Relaxed structures: Im-3m Li(100) on P42/mnm Ti2N(111)

8 cells of Li(100) on 3 of Ti2N(111), with [010] along [1-10]; the film is strained by +0.4% and −0.3% in the plane and +0.1% along its normal. The learned potential PET-MAD placed the film on the substrate, for up to three pairs of terminations. DFT then relaxed up to 6 Å on each side of the interface, with the rest of the substrate held and the rest of the film rigid, and the same atoms of each slab alone.

The interface (Li56N36Ti72), relaxed in r2SCAN+rVV10:
164
Lattice="4.2061 5.5662 0 -13.1521 5.5662 0 0 0 38.4" pbc="T T F"
N -2.362 1.782 7.331
N -9.728 7.348 7.331
N -3.942 7.348 7.331
Ti -0.732 0.558 7.384
Ti -8.098 6.124 7.384
Ti -2.312 6.124 7.384
Ti -6.939 3.404 7.575
Ti -1.153 3.404 7.575
Ti -10.949 5.737 7.582
Ti -5.163 5.737 7.582
Ti 0.623 5.737 7.582
Ti -8.519 8.97 7.575
Ti -3.994 3.01 7.711
Ti 1.793 3.011 7.711
Ti -5.574 8.577 7.711
N -6.821 5.155 8.62
N -1.035 5.155 8.62
N -8.401 10.721 8.62
Ti -2.294 1.736 9.563
Ti -9.661 7.303 9.563
Ti -3.874 7.303 9.563
N -3.959 2.99 9.744
N 1.827 2.99 9.744
N -5.539 8.556 9.744
Ti 0.593 1.324 9.754
Ti -8.482 4.635 9.75
Ti -2.696 4.635 9.75
Ti 3.09 4.635 9.75
Ti -6.773 6.89 9.754
Ti -0.987 6.89 9.754
Ti -5.589 4.22 9.966
Ti 0.197 4.22 9.966
Ti -7.169 9.786 9.966
N -1.047 0.792 10.906
N -8.413 6.358 10.906
N -2.627 6.358 10.906
Ti -3.872 2.926 11.815
Ti 1.914 2.926 11.815
Ti -5.452 8.492 11.815
Ti -0.981 2.52 12.033
N -5.519 4.171 12.033
N 0.267 4.17 12.033
Ti -10.058 5.822 12.033
Ti -4.272 5.822 12.033
Ti 1.514 5.822 12.033
Ti -8.347 8.086 12.033
Ti -2.561 8.086 12.033
N -7.099 9.737 12.033
Ti -7.165 5.414 12.246
Ti -1.379 5.414 12.246
Ti -8.745 10.98 12.246
N -2.626 1.984 13.175
N -9.992 7.551 13.175
N -4.206 7.551 13.175
Ti -5.454 4.121 14.105
Ti 0.332 4.121 14.105
Ti -7.034 9.687 14.105
Ti -8.347 3.713 14.318
Ti -2.561 3.714 14.318
N -7.099 5.364 14.318
N -1.313 5.364 14.318
Ti -11.638 7.015 14.318
Ti -5.851 7.015 14.318
Ti -0.066 7.015 14.318
Ti -9.927 9.28 14.318
N -8.679 10.931 14.318
Ti -1.382 1.045 14.535
Ti -8.749 6.611 14.535
Ti -2.963 6.611 14.535
N -4.208 3.179 15.452
N 1.579 3.179 15.452
N -5.788 8.745 15.453
Ti -7.039 5.321 16.372
Ti -1.254 5.32 16.374
Ti -8.617 10.889 16.374
N -1.312 0.991 16.608
Ti -5.857 2.65 16.616
Ti -0.071 2.651 16.613
Ti -9.936 4.906 16.621
Ti -4.151 4.907 16.617
Ti 1.638 4.907 16.616
N -8.679 6.556 16.607
N -2.893 6.555 16.607
Ti -7.438 8.217 16.614
Ti -2.963 2.239 16.803
Ti -10.334 7.803 16.805
Ti -4.545 7.802 16.802
N -5.81 4.384 17.745
N -0.022 4.388 17.743
N -7.389 9.953 17.748
Ti -1.251 0.953 18.675
Ti -8.619 6.525 18.67
Ti -2.833 6.515 18.673
Ti -7.452 3.856 18.835
Ti -1.66 3.859 18.841
Ti -11.525 6.101 18.846
Ti -5.744 6.104 18.834
Ti 0.042 6.109 18.834
Ti -9.034 9.426 18.833
N -2.906 2.199 18.963
Ti -4.511 3.406 18.968
Ti 1.27 3.398 18.956
N -10.275 7.763 18.985
N -4.488 7.759 18.971
Ti -6.101 8.957 18.968
N -0.034 0.015 19.928
N -7.396 5.591 19.918
N -1.6 5.595 19.925
Li -2.786 2.11 20.938
Li -8.977 5.058 21.011
Li -10.131 7.71 21.005
Li -4.353 7.663 20.965
Li 0.105 1.614 21.099
Li -3.128 5.069 21.101
Li 2.594 5.069 21.086
Li -7.293 7.181 21.11
Li -1.495 7.198 21.102
Li -6.204 4.686 21.256
Li -0.386 4.681 21.262
Li -7.825 10.239 21.287
Li -5.92 8.977 23.027
Li -4.379 3.514 23.103
Li -1.33 2.737 23.272
Li 1.36 3.402 23.373
Li 0.513 6.47 23.53
Li -2.907 8.307 23.471
Li -7.953 5.376 23.628
Li -10.748 6.264 23.568
Li -8.533 8.37 23.631
Li -5.094 6.379 23.763
Li 3.33 5.511 23.891
Li -2.167 5.269 23.983
Li -1.834 2.289 25.948
Li -4.596 4.377 25.948
Li 0.269 5.073 25.948
Li -12.224 5.768 25.948
Li -7.358 6.464 25.948
Li -2.493 7.16 25.948
Li -10.12 8.552 25.948
Li -5.255 9.247 25.948
Li -4.269 1.944 27.634
Li 0.597 2.639 27.634
Li -7.031 4.031 27.634
Li -2.166 4.727 27.634
Li 2.7 5.423 27.634
Li -9.793 6.118 27.634
Li -4.928 6.814 27.634
Li -7.69 8.901 27.634
Li -1.836 2.296 29.31
Li -4.599 4.383 29.31
Li 0.267 5.079 29.31
Li -12.226 5.775 29.31
Li -7.361 6.471 29.31
Li -2.496 7.166 29.31
Li -10.123 8.558 29.31
Li -5.258 9.254 29.31
Li -4.272 1.95 31.161
Li 0.593 2.646 31.161
Li -7.034 4.037 31.161
Li -2.169 4.733 31.161
Li 2.696 5.429 31.161
Li -9.797 6.125 31.161
Li -4.931 6.82 31.161
Li -7.694 8.908 31.161

The strained slab of Im-3m Li(100) alone (Li56), relaxed in r2SCAN+rVV10:
56
Lattice="4.2061 5.5662 0 -13.1521 5.5662 0 0 0 24" pbc="T T F"
Li -4.338 1.883 6.786
Li 0.527 2.578 6.786
Li -7.1 3.97 6.786
Li -2.235 4.666 6.786
Li 2.63 5.361 6.786
Li -9.862 6.057 6.786
Li -4.997 6.753 6.786
Li -7.759 8.84 6.786
Li -1.902 2.228 8.638
Li -4.665 4.316 8.638
Li 0.201 5.011 8.638
Li -12.292 5.707 8.638
Li -7.427 6.403 8.638
Li -2.562 7.099 8.638
Li -10.189 8.49 8.638
Li -5.324 9.186 8.638
Li -4.334 1.877 10.315
Li 0.532 2.572 10.315
Li -7.096 3.964 10.315
Li -2.231 4.66 10.315
Li 2.635 5.356 10.315
Li -9.858 6.051 10.315
Li -4.993 6.747 10.315
Li -7.755 8.834 10.315
Li -1.899 2.222 12.001
Li -4.662 4.31 12.001
Li 0.204 5.005 12.001
Li -12.289 5.701 12.001
Li -7.424 6.397 12.001
Li -2.559 7.093 12.001
Li -10.186 8.484 12.001
Li -5.321 9.18 12.001
Li -4.334 1.876 13.687
Li 0.531 2.572 13.687
Li -7.097 3.964 13.687
Li -2.231 4.66 13.687
Li 2.634 5.355 13.687
Li -9.859 6.051 13.687
Li -4.994 6.747 13.687
Li -7.756 8.834 13.687
Li -1.902 2.229 15.363
Li -4.664 4.316 15.363
Li 0.201 5.012 15.363
Li -12.292 5.708 15.363
Li -7.427 6.403 15.363
Li -2.561 7.099 15.363
Li -10.189 8.491 15.363
Li -5.324 9.187 15.363
Li -4.338 1.883 17.214
Li 0.527 2.579 17.214
Li -7.1 3.97 17.214
Li -2.235 4.666 17.214
Li 2.631 5.362 17.214
Li -9.862 6.058 17.214
Li -4.997 6.753 17.214
Li -7.759 8.841 17.214

The interface (Li56N36Ti72), relaxed in r2SCAN+rVV10:
164
Lattice="4.2061 5.5662 0 -13.1521 5.5662 0 0 0 38.4" pbc="T T F"
N -5.277 3.985 6.927
N 0.509 3.985 6.927
N -6.857 9.551 6.927
N -2.326 1.754 7.644
N -9.692 7.32 7.644
N -3.906 7.32 7.644
Ti -0.753 0.563 7.727
Ti -8.119 6.129 7.727
Ti -2.333 6.129 7.727
Ti -3.966 2.997 7.94
Ti 1.82 2.997 7.94
Ti -6.85 3.398 7.864
Ti -1.064 3.398 7.864
Ti -10.927 5.658 7.863
Ti -5.141 5.658 7.863
Ti 0.646 5.658 7.863
Ti -5.546 8.563 7.94
Ti -8.43 8.964 7.864
N -6.806 5.144 8.931
N -1.02 5.144 8.931
N -8.386 10.71 8.931
Ti -2.291 1.73 9.857
Ti -9.657 7.296 9.857
Ti -3.871 7.296 9.857
Ti 0.589 1.338 10.043
N -3.952 2.984 10.025
N 1.834 2.984 10.025
Ti -8.494 4.633 10.043
Ti -2.708 4.633 10.043
Ti 3.078 4.633 10.043
Ti -6.777 6.904 10.043
Ti -0.991 6.904 10.043
N -5.532 8.55 10.025
Ti -5.585 4.221 10.313
Ti 0.202 4.221 10.313
Ti -7.165 9.787 10.313
N -1.045 0.792 11.209
N -8.411 6.358 11.209
N -2.625 6.358 11.209
Ti -3.874 2.927 12.125
Ti 1.912 2.927 12.125
Ti -5.454 8.493 12.125
Ti -0.981 2.52 12.338
N -5.519 4.171 12.338
N 0.267 4.17 12.338
Ti -10.058 5.822 12.338
Ti -4.272 5.822 12.338
Ti 1.514 5.822 12.338
Ti -8.347 8.086 12.338
Ti -2.561 8.086 12.338
N -7.099 9.737 12.338
Ti -7.165 5.414 12.551
Ti -1.379 5.414 12.551
Ti -8.745 10.98 12.551
N -2.626 1.984 13.48
N -9.992 7.551 13.48
N -4.206 7.551 13.48
Ti -5.454 4.121 14.409
Ti 0.332 4.121 14.409
Ti -7.034 9.687 14.409
Ti -8.342 3.706 14.604
Ti -2.556 3.705 14.607
N -7.099 5.365 14.612
N -1.314 5.364 14.612
Ti -11.629 7.014 14.607
Ti -5.842 7.013 14.606
Ti -0.056 7.013 14.608
Ti -9.924 9.273 14.605
N -8.681 10.931 14.61
Ti -1.375 1.039 14.83
Ti -8.739 6.606 14.829
Ti -2.953 6.605 14.83
N -4.199 3.173 15.746
N 1.584 3.174 15.746
N -5.779 8.739 15.741
Ti -7.029 5.312 16.688
Ti -1.243 5.311 16.687
Ti -8.613 10.878 16.681
N -1.299 0.979 16.892
Ti -5.849 2.649 16.914
Ti -0.069 2.647 16.914
Ti -9.934 4.91 16.901
Ti -4.144 4.906 16.911
Ti 1.637 4.908 16.912
N -8.663 6.548 16.892
N -2.874 6.546 16.891
Ti -7.432 8.215 16.906
Ti -2.958 2.233 17.106
Ti -10.323 7.804 17.101
Ti -4.533 7.803 17.096
N -5.782 4.375 18.035
N -0.004 4.371 18.037
N -7.369 9.942 18.026
Ti -1.258 0.946 18.929
Ti -8.624 6.515 18.929
Ti -2.827 6.51 18.925
Ti -7.437 3.798 19.071
Ti -1.663 3.792 19.073
Ti -11.477 6.13 19.057
Ti -5.682 6.129 19.07
Ti 0.096 6.123 19.075
Ti -9.026 9.368 19.063
N -2.898 2.181 19.304
Ti -4.516 3.416 19.291
Ti 1.26 3.421 19.294
N -10.268 7.761 19.282
N -4.463 7.751 19.274
Ti -6.082 8.981 19.255
Li -10.204 7.721 21.232
Li -4.335 7.675 21.215
Li -2.812 2.097 21.27
Li -8.57 10.874 21.441
Li -6.902 5.215 21.51
Li -1.225 5.232 21.527
Li -9.734 4.94 21.594
Li -7.412 8 21.562
Li -3.962 4.934 21.832
Li -5.775 2.444 21.873
Li -0.062 2.531 21.896
Li 1.791 4.949 21.881
Li -11.107 6.371 23.525
Li -5.805 6.938 23.533
Li -9.072 9.006 23.517
Li -8.178 3.733 23.558
Li -2.898 2.669 24.156
Li -3.134 6.761 24.302
Li -0.677 0.565 24.411
Li -0.582 5.338 24.375
Li 1.545 3.295 24.545
Li -5.537 4.27 24.517
Li -8.437 6.457 24.559
Li -6.525 9.414 24.734
Li -0.547 2.773 26.422
Li -8.175 4.165 26.422
Li -3.309 4.861 26.422
Li 1.556 5.556 26.422
Li -10.937 6.252 26.422
Li -6.072 6.948 26.422
Li -1.206 7.644 26.422
Li -8.834 9.035 26.422
Li -0.22 0.34 28.108
Li -2.982 2.427 28.108
Li 1.883 3.123 28.108
Li -5.744 4.515 28.108
Li -0.879 5.21 28.108
Li -8.507 6.602 28.108
Li -3.641 7.298 28.108
Li -6.404 9.385 28.108
Li -0.55 2.78 29.784
Li -8.177 4.171 29.784
Li -3.312 4.867 29.784
Li 1.553 5.563 29.784
Li -10.94 6.259 29.784
Li -6.074 6.954 29.784
Li -1.209 7.65 29.784
Li -8.837 9.042 29.784
Li -0.223 0.347 31.635
Li -2.986 2.434 31.635
Li 1.88 3.13 31.635
Li -5.748 4.521 31.635
Li -0.883 5.217 31.635
Li -8.51 6.609 31.635
Li -3.645 7.304 31.635
Li -6.407 9.392 31.635
